Relaxed structures from a DFT study of gaseous SbEt; name: ethylantimony

They can include metastable forms and fragments. An ion may have rearranged or come apart. Learned potentials proposed many of the starting structures.

The neutral form of SbEt (2 C, 5 H and 1 Sb atoms, triplet), relaxed in ωB97X-D3(BJ):
8
pbc="F F F"
Sb 0.502 -0.538 2.312
C -0.637 0.295 -0.435
C 0.65 -0.26 0.176
H -1.482 -0.377 -0.258
H -0.895 1.266 -0.003
H -0.539 0.428 -1.517
H 1.492 0.412 -0.01
H 0.907 -1.226 -0.265

The cation of SbEt (2 C, 5 H and 1 Sb atoms, charge +1, doublet), relaxed in ωB97X-D3(BJ):
8
pbc="F F F"
Sb 0.581 -0.585 2.255
C -0.664 0.304 -0.428
C 0.626 -0.245 0.188
H -1.505 -0.375 -0.277
H -0.928 1.277 -0.012
H -0.526 0.428 -1.504
H 1.493 0.41 0.021
H 0.923 -1.214 -0.243

The anion of SbEt (2 C, 5 H and 1 Sb atoms, charge -1, doublet), relaxed in ωB97X-D3(BJ):
8
pbc="F F F"
Sb 0.555 -0.583 2.355
C -0.639 0.298 -0.449
C 0.639 -0.253 0.179
H -1.48 -0.379 -0.265
H -0.908 1.256 0.006
H -0.553 0.448 -1.538
H 1.479 0.424 -0.009
H 0.907 -1.211 -0.28
